Relaxed point defects in Sn13O10F6 (C2/c)

Each is one defect in a periodic cell, named by the atoms that it adds and removes. Nearby atoms may have rearranged, and its site needn't be the most stable one. Unless it was free, the lattice is the bulk crystal's, which may come from another functional.

One Sn vacancy (F36O60Sn77, charge -2), relaxed in r2SCAN:
173
Lattice="7.4337 -11.1562 -0.0664 7.4337 11.1562 -0.0664 -1.5916 0 22.1644" pbc="T T T"
O 4.962 2.703 0.055
O 12.301 -1.263 0.312
O 4.846 -4.911 0.375
Sn 7.955 -2.014 0.406
Sn 7.909 5.353 0.404
Sn 8.088 -9.547 0.616
F 2.784 4.007 0.756
O 7.219 -3.997 1.23
Sn 11.364 -3.063 1.167
O 7.266 3.421 1.228
Sn 11.331 4.423 1.177
Sn 3.987 0.712 1.269
O 7.203 10.715 1.327
F 2.519 -3.741 1.504
F 9.921 -0.09 1.486
Sn 5.07 4.005 1.795
Sn 5.215 -3.436 1.986
Sn 12.72 0.182 1.992
O 2.013 0.751 2.101
O 9.284 -2.619 2.201
O 9.325 4.861 2.187
O 4.545 2.21 2.708
F 6.622 -6.55 2.828
Sn 8.574 -4.613 2.847
Sn 8.567 2.821 2.807
Sn 1.232 -1.007 2.937
O 11.749 -1.542 2.974
F 6.613 7.995 2.961
O 4.281 -5.109 3.053
F 6.981 0.734 3.066
Sn 9.633 6.574 3.336
Sn 9.685 -0.927 3.374
O 14.178 -0.453 3.902
O 6.751 -4.054 3.954
O 6.872 3.347 4.046
Sn 5.639 1.646 4.359
Sn 5.652 -5.818 4.472
Sn 5.675 8.929 4.506
F 9.138 -3.473 5.005
F 1.702 -0.069 5.148
F 9.248 4.056 5.137
Sn 7.217 -10.165 5.456
Sn 7.138 -2.655 5.51
Sn 7.238 4.802 5.508
F 5.041 -3.33 6.083
F 12.535 0.49 6.059
F 5.086 4.204 6.183
Sn 8.432 -5.912 6.494
Sn 8.459 1.568 6.486
Sn 8.406 8.933 6.529
O 7.375 -4.129 7.049
O 7.422 3.347 7.088
O -0.052 -0.412 7.152
Sn 4.424 -0.899 7.621
Sn 11.885 2.85 7.592
Sn 4.42 6.534 7.649
O 9.793 -5.22 7.947
O 2.373 -1.51 8.006
Sn 12.902 -0.806 8.002
O 9.832 2.244 7.951
Sn 5.49 2.92 8.046
F 7.414 -6.706 8.091
Sn 5.477 -4.558 8.071
F 7.463 0.76 8.1
F 7.408 8.232 8.207
O 4.788 -2.607 8.802
O 12.22 1.135 8.769
Sn 8.832 3.968 8.941
O 4.75 4.841 8.851
Sn 8.836 -3.507 8.974
Sn 1.373 0.212 9.01
F 11.531 -3.772 9.479
F 4.137 -0.067 9.514
F 11.606 3.669 9.502
O 6.824 -4.03 9.727
Sn 10.132 0.685 9.723
O 6.837 3.472 9.716
O 6.813 10.865 9.741
Sn 2.696 -3.052 9.788
Sn 2.71 4.379 9.831
Sn 6.096 -9.491 10.634
O 9.173 -4.983 10.602
Sn 6.103 -2.057 10.597
O 1.733 -1.267 10.64
O 9.175 2.473 10.574
Sn 6.101 5.418 10.608
Sn 7.165 -5.412 11.441
O 4.092 -2.47 11.439
O 11.517 1.251 11.393
Sn 7.168 2.067 11.405
Sn 7.155 9.464 11.426
O 4.095 4.977 11.473
Sn 10.569 -4.396 12.247
Sn 10.566 3.046 12.221
O 6.415 -10.902 12.337
O 6.437 -3.447 12.315
Sn 3.123 -0.675 12.269
O 6.458 4.033 12.297
F 9.083 0.064 12.486
F 1.714 -3.659 12.558
F 1.708 3.75 12.602
Sn 11.844 -0.24 13.02
Sn 4.424 -3.958 13.055
Sn 4.476 3.504 13.095
O 8.487 -4.859 13.244
O 8.486 2.615 13.206
O 1.073 -1.121 13.276
F 5.868 -0.78 13.916
Sn 7.822 4.569 13.938
F 5.841 6.697 13.887
F 5.811 -8.181 14.004
Sn 7.794 -2.911 13.961
O 10.867 1.482 14.023
O 3.483 -2.247 14.096
Sn 0.318 0.795 14.07
O 3.476 5.212 14.107
Sn 8.861 -6.565 14.421
Sn 8.813 0.901 14.38
Sn 1.411 -2.821 14.457
O 13.257 0.366 14.922
O 5.938 4.148 14.949
O 5.909 -3.372 15
Sn 4.872 -1.567 15.526
Sn 12.215 2.145 15.511
Sn 4.861 5.917 15.53
F 8.259 3.348 15.925
F 8.271 -4.089 15.98
F 0.721 -0.453 15.988
Sn 6.175 2.715 16.531
Sn 6.214 -4.797 16.571
Sn 6.001 10.051 16.551
F 11.451 -0.334 16.922
F 4.152 3.607 16.874
F 4.159 -4.082 17.111
Sn 7.604 -1.558 17.572
Sn 0.149 1.995 17.632
Sn 7.562 5.965 17.56
O 6.515 4.175 18.045
O 6.526 -3.336 18.095
O -1.02 0.288 18.149
Sn 3.605 0.825 18.519
Sn 3.53 -6.457 18.708
Sn 11.016 -2.794 18.678
O 1.535 1.259 18.962
O 8.906 5.271 19.034
O 8.94 -2.225 19.054
F 6.523 -0.732 19.1
Sn 4.617 4.497 19.12
F 6.537 6.819 19.095
F 6.583 -8.37 19.2
Sn 4.648 -2.833 19.151
Sn 12.19 0.901 19.26
O 4.332 2.461 19.533
O 11.391 -1.097 19.847
O 3.896 -4.764 19.888
Sn 7.998 -3.927 20.097
Sn 7.989 3.531 20.053
Sn 0.767 -0.204 20.322
F 3.4 0.009 20.417
F 10.697 -3.668 20.543
F 10.71 3.842 20.523
O 5.978 -3.368 20.8
O 6.008 4.067 20.779
O 6.077 -10.868 20.923
Sn 1.819 -4.35 20.938
Sn 9.342 -0.654 20.879
Sn 1.732 3.283 21
Sn 5.284 2.05 21.535
Sn 5.242 -5.347 21.669
O 8.346 -2.461 21.709
O 1.005 1.414 21.749
O 8.354 4.972 21.698
Sn 5.319 9.474 21.702

One Sn vacancy (F36O60Sn77, charge -1, atomic moments summing to 0.8 μB), relaxed in r2SCAN:
173
Lattice="7.4337 -11.1562 -0.0664 7.4337 11.1562 -0.0664 -1.5916 0 22.1644" pbc="T T T"
O 4.937 2.657 0.078
O 12.316 -1.28 0.326
O 4.83 -4.894 0.395
Sn 7.971 -2.012 0.386
Sn 7.903 5.369 0.389
Sn 8.116 -9.639 0.54
F 2.727 3.966 0.703
O 7.189 -3.967 1.233
Sn 11.354 -3.073 1.177
Sn 4.007 0.794 1.226
O 7.227 3.452 1.243
Sn 11.308 4.454 1.196
O 7.223 10.753 1.313
F 2.467 -3.704 1.495
F 9.943 -0.076 1.507
Sn 5.098 4.012 1.807
Sn 5.205 -3.418 2.008
Sn 12.707 0.179 2.001
O 2.036 0.774 2.055
O 9.278 -2.614 2.183
O 9.281 4.897 2.163
O 4.541 2.216 2.705
F 6.559 -6.531 2.804
Sn 8.552 2.872 2.849
Sn 8.548 -4.592 2.861
F 6.643 8.017 2.943
O 4.231 -5.086 3.048
O 11.745 -1.55 2.977
Sn 1.237 -0.976 2.969
F 6.955 0.745 3.076
Sn 9.584 6.612 3.328
Sn 9.678 -0.932 3.383
O 6.69 -4.032 3.924
O 14.166 -0.453 3.887
O 6.806 3.381 4.03
Sn 5.623 1.65 4.375
Sn 5.607 -5.806 4.465
Sn 5.681 8.918 4.499
F 9.078 -3.442 4.939
F 9.192 4.112 5.009
F 1.686 0.006 5.055
Sn 7.175 -10.151 5.452
Sn 7.062 -2.637 5.5
Sn 7.173 4.831 5.505
F 4.993 -3.335 6.047
F 12.515 0.459 6.037
F 5.06 4.215 6.175
Sn 8.406 -5.893 6.489
Sn 8.441 1.584 6.486
Sn 8.394 8.927 6.542
O 7.34 -4.111 7.024
O -0.055 -0.407 7.133
O 7.414 3.375 7.067
Sn 4.414 -0.89 7.632
Sn 11.883 2.849 7.582
Sn 4.398 6.543 7.656
O 9.766 -5.205 7.944
O 9.823 2.261 7.935
O 2.361 -1.503 8.008
Sn 12.899 -0.81 8
F 7.376 -6.683 8.078
Sn 5.466 -4.561 8.075
F 7.449 0.786 8.1
Sn 5.49 2.93 8.054
F 7.393 8.222 8.201
O 4.781 -2.603 8.796
O 12.214 1.132 8.755
Sn 8.839 3.981 8.944
O 4.734 4.848 8.852
Sn 8.828 -3.499 8.986
Sn 1.372 0.217 9.018
F 11.505 -3.765 9.487
F 4.125 -0.066 9.529
F 11.607 3.67 9.488
O 6.813 -4.036 9.726
Sn 10.126 0.689 9.715
O 6.839 3.484 9.711
O 6.81 10.861 9.735
Sn 2.695 -3.053 9.792
Sn 2.698 4.383 9.835
Sn 6.092 -9.495 10.627
O 9.167 -4.975 10.612
Sn 6.101 -2.059 10.595
O 1.732 -1.263 10.644
O 9.181 2.484 10.569
Sn 6.09 5.421 10.614
Sn 7.162 -5.413 11.448
O 4.092 -2.478 11.437
O 11.515 1.24 11.384
Sn 7.174 2.071 11.399
Sn 7.157 9.462 11.426
O 4.086 4.968 11.476
Sn 10.575 3.043 12.217
O 6.416 -10.903 12.338
Sn 10.567 -4.4 12.256
O 6.441 -3.445 12.32
Sn 3.125 -0.676 12.27
O 6.457 4.029 12.3
F 9.096 0.062 12.474
F 1.727 -3.666 12.553
F 1.704 3.744 12.605
Sn 4.424 -3.968 13.047
Sn 11.842 -0.255 13.006
Sn 4.472 3.487 13.088
O 8.5 2.614 13.204
O 8.49 -4.862 13.259
O 1.077 -1.128 13.282
F 5.882 -0.786 13.93
Sn 7.823 4.568 13.936
F 5.85 6.677 13.892
F 5.834 -8.209 14.013
Sn 7.797 -2.906 13.961
O 10.885 1.462 14.024
O 3.494 -2.262 14.098
Sn 0.322 0.795 14.061
O 3.483 5.19 14.114
Sn 8.864 -6.574 14.423
Sn 8.821 0.893 14.369
Sn 1.421 -2.834 14.453
O 13.279 0.34 14.946
O 5.927 -3.378 15.023
O 5.948 4.125 14.964
Sn 4.878 -1.578 15.53
Sn 12.23 2.123 15.511
Sn 4.871 5.896 15.53
F 8.285 3.359 15.936
F 8.297 -4.063 16.021
F 0.759 -0.44 16.012
Sn 6.227 2.699 16.543
Sn 6.266 -4.798 16.585
Sn 6.086 10.026 16.56
F 4.181 3.551 16.937
F 11.525 -0.376 17.027
F 4.187 -4.112 17.189
Sn 7.621 -1.547 17.589
Sn 0.174 2.006 17.628
Sn 7.562 5.973 17.57
O 6.56 -3.335 18.122
O 6.542 4.168 18.07
O -0.946 0.261 18.183
Sn 3.662 0.797 18.537
Sn 3.543 -6.454 18.72
Sn 11.04 -2.82 18.67
O 1.588 1.265 18.928
O 8.923 5.292 19.041
O 8.974 -2.222 19.06
F 6.564 -0.737 19.145
Sn 4.623 4.466 19.109
F 6.535 6.816 19.113
F 6.644 -8.403 19.242
Sn 4.669 -2.853 19.157
Sn 12.193 0.853 19.21
O 4.368 2.433 19.568
O 3.909 -4.773 19.928
O 11.433 -1.128 19.863
Sn 8.002 3.544 20.048
Sn 8.013 -3.938 20.082
Sn 0.769 -0.229 20.214
F 3.381 -0.01 20.44
F 10.733 -3.681 20.545
F 10.706 3.836 20.533
O 6.001 -3.401 20.814
O 6.013 4.051 20.803
O 6.086 -10.885 20.93
Sn 1.822 -4.337 20.935
Sn 9.358 -0.674 20.868
Sn 1.734 3.275 20.97
Sn 5.304 2.047 21.554
Sn 5.225 -5.342 21.703
O 8.365 -2.468 21.703
O 1.009 1.372 21.708
O 8.345 5.002 21.695
Sn 5.303 9.445 21.715

One interstitial F atom (F37O60Sn78, charge -1), relaxed in r2SCAN:
175
Lattice="7.4337 -11.1562 -0.0664 7.4337 11.1562 -0.0664 -1.5916 0 22.1644" pbc="T T T"
O 12.352 -1.246 0.239
O 4.908 -4.978 0.341
Sn 8.012 -2.084 0.323
Sn 7.995 -9.517 0.362
Sn 7.945 5.459 0.365
O 4.828 2.43 0.502
Sn 11.439 -3.079 1.065
Sn 11.354 4.382 1.121
O 7.283 -4.049 1.209
O 7.276 10.829 1.219
O 7.184 3.533 1.258
F 9.977 -0.086 1.38
Sn 3.935 0.658 1.358
F 2.58 -3.744 1.523
F 2.565 3.665 1.494
Sn 12.701 0.217 1.868
Sn 5.143 4.11 1.916
Sn 5.273 -3.499 1.953
O 9.357 -2.647 2.102
O 9.317 4.858 2.166
O 1.826 1.14 2.317
F 6.715 -6.707 2.85
Sn 8.638 -4.584 2.851
O 11.769 -1.5 2.901
F 6.685 0.852 2.875
Sn 8.568 2.902 2.865
F 6.735 8.159 2.907
O 4.332 -5.206 2.999
Sn 1.178 -0.837 2.956
O 4.245 2.224 3.115
Sn 9.702 -0.935 3.267
Sn 9.71 6.547 3.334
Sn 2.232 2.844 3.447
O 6.76 -4.122 3.912
O 14.163 -0.384 3.868
O 6.821 3.349 4.052
Sn 5.696 -5.91 4.435
Sn 5.671 8.977 4.447
Sn 5.68 1.61 4.495
F 9.114 -3.348 4.852
F 1.651 0.337 5.047
F 9.191 4.089 4.971
Sn 7.056 -2.67 5.449
Sn 7.036 -10.097 5.48
Sn 7.163 4.799 5.535
F 5.005 -3.404 6.02
F 12.418 0.338 6.007
F 5.051 4.137 6.154
Sn 8.409 -5.91 6.497
Sn 8.441 1.533 6.531
Sn 8.403 8.981 6.478
O 7.368 -4.107 7.005
O -0.089 -0.389 7.097
O 7.415 3.337 7.095
Sn 4.414 -0.887 7.603
Sn 11.843 2.829 7.605
Sn 4.411 6.516 7.657
O 9.775 -5.218 7.941
Sn 5.472 -4.554 8.049
O 2.354 -1.479 7.971
Sn 12.89 -0.84 8.01
O 9.795 2.224 8.008
F 7.382 -6.703 8.08
F 7.414 0.721 8.107
Sn 5.478 2.893 8.085
F 7.425 8.179 8.091
O 12.213 1.105 8.746
O 4.773 -2.602 8.762
O 4.742 4.819 8.85
Sn 8.84 -3.495 8.963
Sn 1.379 0.233 8.995
Sn 8.809 3.948 9.001
F 11.531 -3.791 9.484
F 4.141 -0.058 9.493
F 11.61 3.648 9.508
O 6.824 -4.008 9.698
O 6.833 10.854 9.705
Sn 2.701 -3.045 9.77
Sn 10.123 0.672 9.779
O 6.814 3.437 9.755
Sn 2.685 4.375 9.842
Sn 6.101 -9.487 10.6
O 9.165 -4.97 10.59
Sn 6.106 -2.042 10.568
O 1.753 -1.249 10.614
O 9.154 2.455 10.633
Sn 6.076 5.386 10.644
Sn 7.156 -5.386 11.425
O 4.101 -2.467 11.406
O 11.533 1.272 11.388
Sn 7.181 9.472 11.405
Sn 7.15 2.043 11.48
O 4.066 4.955 11.48
Sn 10.555 -4.395 12.243
Sn 3.145 -0.662 12.245
O 6.44 -10.897 12.297
O 6.448 -3.412 12.296
Sn 10.562 3.053 12.253
O 6.41 4.013 12.356
F 1.734 -3.657 12.537
F 9.067 0.078 12.516
F 1.693 3.779 12.575
Sn 4.438 -3.939 13.041
Sn 11.883 -0.23 13.012
Sn 4.424 3.487 13.126
O 8.482 -4.835 13.222
O 1.095 -1.109 13.244
O 8.462 2.616 13.274
F 5.82 -8.156 13.918
F 5.89 -0.729 13.94
Sn 7.797 -2.879 13.953
Sn 0.357 0.809 14.024
O 10.884 1.5 14.007
Sn 7.781 4.559 14.002
F 5.819 6.711 13.953
O 3.499 -2.216 14.057
O 3.456 5.21 14.127
Sn 8.824 -6.541 14.403
Sn 1.434 -2.808 14.435
Sn 8.841 0.894 14.418
O 13.275 0.385 14.868
O 5.905 -3.32 14.987
O 5.878 4.122 15.045
Sn 4.854 -1.527 15.518
Sn 12.265 2.19 15.455
Sn 4.83 5.921 15.561
F 8.26 -4.111 15.936
F 0.76 -0.434 15.929
F 8.258 3.436 16.01
Sn 6.182 -4.775 16.533
Sn 6.054 10.052 16.482
Sn 6.196 2.696 16.62
F 11.459 -0.414 16.908
F 4.158 -3.997 17.086
F 4.156 3.371 17.196
Sn 7.59 -1.544 17.554
Sn 0.164 2.037 17.621
Sn 7.555 5.942 17.601
O -1.033 0.333 18.031
O 6.543 -3.343 18.072
O 6.528 4.15 18.148
Sn 11.049 -2.778 18.568
Sn 3.558 -6.526 18.687
Sn 3.582 0.991 18.785
O 8.98 -2.24 18.965
O 1.486 1.271 19.017
O 8.946 5.246 19.028
F 6.489 -8.31 19.086
Sn 12.137 0.895 19.095
Sn 4.688 -2.871 19.162
F 6.613 -0.781 19.178
F 6.572 6.754 19.203
Sn 4.599 4.65 19.263
O 11.402 -1.091 19.756
O 3.969 -4.826 19.851
Sn 8.077 -3.965 20.007
O 3.832 2.711 19.998
Sn 7.967 3.518 20.034
Sn 0.738 -0.287 20.292
F 10.765 -3.609 20.464
F 10.756 3.799 20.512
F 3.261 0.052 20.642
O 6.032 -10.845 20.763
O 6.065 -3.458 20.773
Sn 9.358 -0.673 20.777
O 6.007 4.075 20.816
Sn 1.9 -4.38 20.894
Sn 1.913 3.261 21.136
Sn 5.308 -5.416 21.64
O 8.423 -2.502 21.628
Sn 5.333 9.498 21.598
Sn 5.221 2.129 21.746
O 8.373 4.986 21.677
O 0.943 1.121 21.884
F 3.339 4.857 21.908

One interstitial Sn atom (F36O60Sn79, charge +4), loosely relaxed in r2SCAN:
175
Lattice="7.4337 -11.1562 -0.0664 7.4337 11.1562 -0.0664 -1.5916 0 22.1644" pbc="T T T"
Sn 7.583 -7.317 0.134
O 12.317 -1.238 0.218
Sn 8.004 -1.764 0.34
Sn 0.742 1.118 0.33
O 4.861 -4.817 0.406
O 4.754 2.392 0.446
Sn 7.786 5.386 0.405
F 9.389 -7.244 1.146
Sn 11.311 -2.995 1.118
Sn 11.218 4.515 1.134
O 7.201 -3.683 1.188
O 7.344 10.634 1.172
Sn 3.993 0.579 1.332
O 7.055 3.428 1.316
F 10.21 0.162 1.516
F 9.77 7.451 1.486
Sn 12.598 0.248 1.758
F 6.639 -7.028 1.902
Sn 5.029 -3.387 2.053
O 9.37 -2.433 2.116
O 1.857 1.109 2.086
Sn 5.111 3.895 2.127
O 9.12 4.847 2.121
Sn 8.538 -4.367 2.846
O 11.798 -1.356 2.942
F 6.501 0.706 2.877
Sn 8.479 2.902 2.933
F 6.897 8.409 2.898
O 4.085 -5.2 2.975
Sn 1.103 -1.093 2.956
O 4.144 2.123 3.109
Sn 9.726 -0.782 3.373
Sn 9.443 6.53 3.357
Sn 2.092 2.602 3.571
O 6.548 -4.164 3.756
O 14.319 -0.358 3.922
O 6.553 3.316 3.959
Sn 13.094 -2.021 4.469
Sn 5.581 1.484 4.547
Sn 5.352 -5.75 4.562
F 8.767 -3.12 4.73
F 8.948 4.137 4.816
F 1.826 0.885 4.877
Sn 6.681 -2.729 5.396
Sn 6.927 -10.062 5.518
F 4.6 -4.012 5.515
Sn 6.859 4.764 5.534
F 12.407 0.066 5.677
F 4.843 4.004 6.1
Sn 8.341 -5.879 6.481
Sn 1.027 -2.128 6.606
Sn 8.323 1.528 6.55
O 7.062 -4.203 6.812
O 7.251 3.312 7.037
O -0.062 -0.339 7.088
Sn 11.76 2.771 7.554
Sn 4.327 6.473 7.59
Sn 4.444 -0.872 7.693
O 9.66 -5.126 7.93
F 7.253 -6.661 8.029
O 9.7 2.214 7.984
O 2.37 -1.443 8.069
Sn 12.972 -0.911 8.098
F 7.28 0.72 8.11
F 7.407 8.23 8.088
Sn 5.408 2.831 8.151
Sn 5.506 -4.699 8.255
O 4.828 -2.643 8.743
O 12.196 1.061 8.669
O 4.647 4.814 8.83
Sn 8.807 3.939 9.033
Sn 8.979 -3.44 9.12
Sn 1.434 0.256 9.108
F 11.446 -3.729 9.376
F 11.532 3.608 9.437
F 4.211 -0.093 9.599
O 6.901 -4.089 9.722
O 6.862 10.854 9.745
Sn 2.738 -3.046 9.839
Sn 10.112 0.641 9.789
O 6.774 3.425 9.757
Sn 2.671 4.388 9.866
Sn 6.105 -9.469 10.565
Sn 6.179 -2.061 10.563
O 9.158 2.464 10.643
Sn 6.075 5.372 10.605
O 9.273 -4.901 10.683
O 1.797 -1.233 10.711
O 11.555 1.237 11.343
O 4.194 -2.466 11.414
Sn 7.269 -5.391 11.515
Sn 7.178 2.037 11.509
O 4.088 4.887 11.479
Sn 7.244 9.506 11.514
Sn 10.611 3.045 12.235
O 6.504 -10.798 12.327
Sn 10.685 -4.417 12.338
O 6.569 -3.444 12.316
Sn 3.237 -0.64 12.273
O 6.47 4.051 12.359
F 9.153 0.078 12.465
F 1.765 -3.596 12.563
F 1.87 3.729 12.745
Sn 4.526 -3.943 13.046
Sn 11.958 -0.229 12.986
Sn 4.423 3.423 13.053
O 8.662 -4.831 13.327
O 8.532 2.613 13.308
O 1.128 -1.053 13.358
F 5.998 -0.729 13.879
Sn 7.847 4.644 13.868
F 5.937 -8.146 14.021
Sn 7.897 -2.852 13.967
O 3.583 -2.203 14.038
Sn 0.417 0.904 14.03
O 10.985 1.476 13.99
F 6.077 6.565 14.024
O 3.658 5.122 14.196
Sn 8.93 0.858 14.377
Sn 8.99 -6.514 14.538
Sn 1.532 -2.786 14.471
O 5.982 -3.307 14.988
O 13.399 0.39 14.958
O 6.222 4.084 15.203
Sn 4.878 -8.989 15.542
Sn 4.948 -1.483 15.455
Sn 5.041 5.81 15.632
F 8.338 -3.957 16.065
F 0.901 -0.232 16.169
Sn 6.305 -4.743 16.534
Sn 6.356 10.094 16.525
F 8.594 3.678 16.576
Sn 6.581 2.641 16.686
F 4.179 -4.166 17.105
F 11.638 -0.414 17.134
F 4.466 3.266 17.288
Sn 7.523 -1.423 17.51
Sn 7.936 5.676 17.526
Sn 7.563 -8.937 17.659
O 6.498 -3.229 18.055
O -0.87 0.381 18.189
O 6.735 4.071 18.342
Sn 10.91 -2.816 18.449
Sn 3.699 0.906 18.653
Sn 3.828 -6.658 18.824
Sn 4.565 -2.845 18.937
O 8.896 -2.157 18.955
Sn 12.085 0.734 19.027
O 1.592 1.42 19.029
F 6.51 -0.618 19.1
O 9.241 5.163 19.149
Sn 4.742 4.505 19.198
F 6.62 -8.289 19.416
F 7.067 6.628 19.405
O 11.355 -1.22 19.749
O 4.29 -4.847 19.781
Sn 0.725 -0.387 19.913
Sn 7.969 -3.826 20.003
O 3.928 2.575 19.958
Sn 8.003 3.489 20.15
F 10.531 -3.762 20.303
F 3.315 -0.069 20.471
Sn 1.495 -4.302 20.695
Sn 9.34 -0.638 20.695
O 5.916 -3.102 20.788
O -1.406 0.053 20.831
F 3.972 -7.352 20.9
Sn 1.921 2.906 20.851
O 6.004 3.915 20.917
Sn 5.213 9.273 21.546
O 8.364 -2.384 21.629
O 1.005 0.978 21.638
Sn 5.092 -4.777 21.653
O 8.233 5.148 21.669
Sn 5.227 2.019 21.796

One interstitial Sn atom (F36O60Sn79, charge +2), loosely relaxed in r2SCAN:
175
Lattice="7.4337 -11.1562 -0.0664 7.4337 11.1562 -0.0664 -1.5916 0 22.1644" pbc="T T T"
Sn 7.898 -1.979 0.344
O 12.305 -1.137 0.305
Sn 7.973 5.178 0.322
Sn 8.06 -9.413 0.386
O 4.852 -4.973 0.395
O 4.964 2.315 0.396
Sn 11.252 -2.814 1.135
O 7.167 -3.952 1.244
O 14.651 -0.154 1.173
Sn 3.975 0.543 1.248
O 7.31 3.274 1.236
Sn 11.378 4.402 1.187
F 9.799 7.317 1.313
F 9.834 -0.037 1.432
F 2.657 3.641 1.627
Sn 5.181 -3.472 2.027
Sn 12.686 0.301 1.996
Sn 5.321 3.769 2.043
O 9.292 -2.594 2.071
O 9.21 4.828 2.112
O 1.94 1.069 2.229
F 6.509 8.119 2.729
F 6.551 -6.613 2.8
Sn 8.505 -4.563 2.871
O 11.63 -1.525 2.884
Sn 1.134 -0.846 2.931
F 6.786 0.622 2.905
Sn 8.674 2.862 2.944
O 4.171 -5.198 3.021
O 4.365 2.089 3.057
Sn 9.568 -0.874 3.323
Sn 9.541 6.575 3.255
Sn 2.322 2.721 3.473
O 14.047 -0.448 3.797
O 6.613 -4.092 3.908
O 6.738 3.241 3.914
Sn 13.034 -2.265 4.326
Sn 5.564 -5.886 4.458
Sn 5.754 1.41 4.497
F 8.985 -3.296 4.782
F 9.052 4.152 4.838
F 1.539 0.287 4.885
Sn 6.873 -10.142 5.443
Sn 6.917 -2.653 5.475
Sn 6.941 4.743 5.461
F 12.307 0.271 5.891
F 4.9 -3.422 6.019
F 4.953 3.911 5.977
Sn 8.35 -5.891 6.489
Sn 8.404 1.546 6.524
Sn 8.317 8.967 6.472
O 7.288 -4.099 6.995
O -0.191 -0.408 7.042
O 7.333 3.338 7.02
Sn 4.318 -0.93 7.618
Sn 11.826 2.836 7.577
Sn 4.348 6.522 7.619
O 9.712 -5.204 7.942
O 2.248 -1.505 7.987
Sn 12.833 -0.879 8.011
O 9.76 2.258 7.959
F 7.277 8.157 8.034
F 7.316 -6.699 8.052
Sn 5.422 -4.59 8.078
F 7.396 0.747 8.104
Sn 5.453 2.85 8.095
O 12.179 1.1 8.703
O 4.678 -2.639 8.78
O 4.726 4.808 8.766
Sn 8.79 -3.483 8.976
Sn 1.346 0.213 9.04
Sn 8.805 3.975 8.972
F 11.524 -3.799 9.44
F 4.022 -0.088 9.506
F 11.572 3.649 9.478
O 6.778 -4.019 9.71
Sn 10.103 0.683 9.742
O 6.808 3.434 9.726
O 6.771 10.804 9.705
Sn 2.627 -3.075 9.792
Sn 2.656 4.385 9.818
Sn 6.093 -9.506 10.56
O 9.149 -4.952 10.606
Sn 6.041 -2.059 10.569
O 9.175 2.502 10.6
Sn 6.07 5.402 10.573
O 1.705 -1.255 10.663
O 4.039 -2.523 11.421
O 11.531 1.25 11.357
O 4.079 4.962 11.422
Sn 7.142 9.461 11.449
Sn 7.154 -5.38 11.461
Sn 7.182 2.075 11.462
Sn 10.569 -4.377 12.216
Sn 10.595 3.078 12.194
O 6.454 -10.876 12.31
O 6.418 -3.401 12.315
Sn 3.122 -0.696 12.274
O 6.449 4.048 12.333
F 9.197 0.105 12.514
F 1.735 -3.724 12.634
F 1.695 3.802 12.57
Sn 4.4 -3.99 13.018
Sn 11.846 -0.228 12.967
Sn 4.444 3.491 13.051
O 8.54 2.651 13.245
O 8.501 -4.797 13.263
O 1.092 -1.138 13.322
F 5.973 -8.208 13.944
Sn 7.792 -2.803 13.901
F 5.913 -0.792 13.977
Sn 0.379 0.849 13.977
O 10.977 1.497 14.033
Sn 7.791 4.592 13.97
F 5.905 6.7 14.011
O 3.53 -2.303 14.111
O 3.506 5.207 14.079
Sn 8.874 -6.524 14.389
Sn 8.905 0.945 14.408
Sn 1.45 -2.838 14.496
O 13.407 0.378 14.977
O 5.911 4.098 15.04
O 6.034 -3.344 15.083
Sn 4.925 -8.971 15.523
Sn 4.889 -1.604 15.551
Sn 4.846 5.887 15.557
F 8.272 3.342 16.021
F 8.442 -3.84 16.143
F 0.921 -0.312 16.151
Sn 6.257 2.643 16.545
Sn 6.508 -4.727 16.616
Sn 6.365 10.1 16.552
F 11.514 -0.527 17.15
F 4.372 -4.099 17.263
F 4.183 3.421 17.267
Sn 7.602 -1.397 17.576
Sn 0.265 2.154 17.64
Sn 7.574 5.894 17.644
O 6.569 4.056 18.134
O 6.699 -3.258 18.225
O -0.881 0.403 18.158
Sn 11.086 -2.435 18.382
Sn 3.656 -6.458 18.713
Sn 3.655 0.763 18.715
O 9.051 -2.025 19.003
O 9.012 5.214 19.021
Sn 12.194 0.997 19.12
O 1.595 1.407 19.116
F 6.679 -8.216 19.179
Sn 4.692 -2.877 19.164
F 6.627 -0.623 19.213
Sn 4.747 4.396 19.225
F 6.549 6.538 19.3
O 11.445 -0.964 19.84
O 3.977 -4.776 19.945
O 4.027 2.463 19.91
Sn 8.032 -3.743 20.012
Sn 8.164 3.434 20.027
Sn 0.593 -0.27 20.13
F 10.788 3.823 20.541
F 3.35 -0.073 20.598
F 3.627 7.649 20.583
O 6.069 -10.739 20.804
O 6.084 -3.413 20.825
Sn 9.353 -0.479 20.803
O 6.128 3.789 20.815
Sn 1.864 -4.378 20.942
Sn 2.006 2.892 20.895
O 8.361 -2.251 21.622
Sn 5.285 -5.376 21.72
Sn 5.378 1.852 21.717
O 8.366 4.936 21.672
Sn 3.278 5.892 21.725
Sn 5.295 9.604 21.679
O 1.018 1.163 21.769
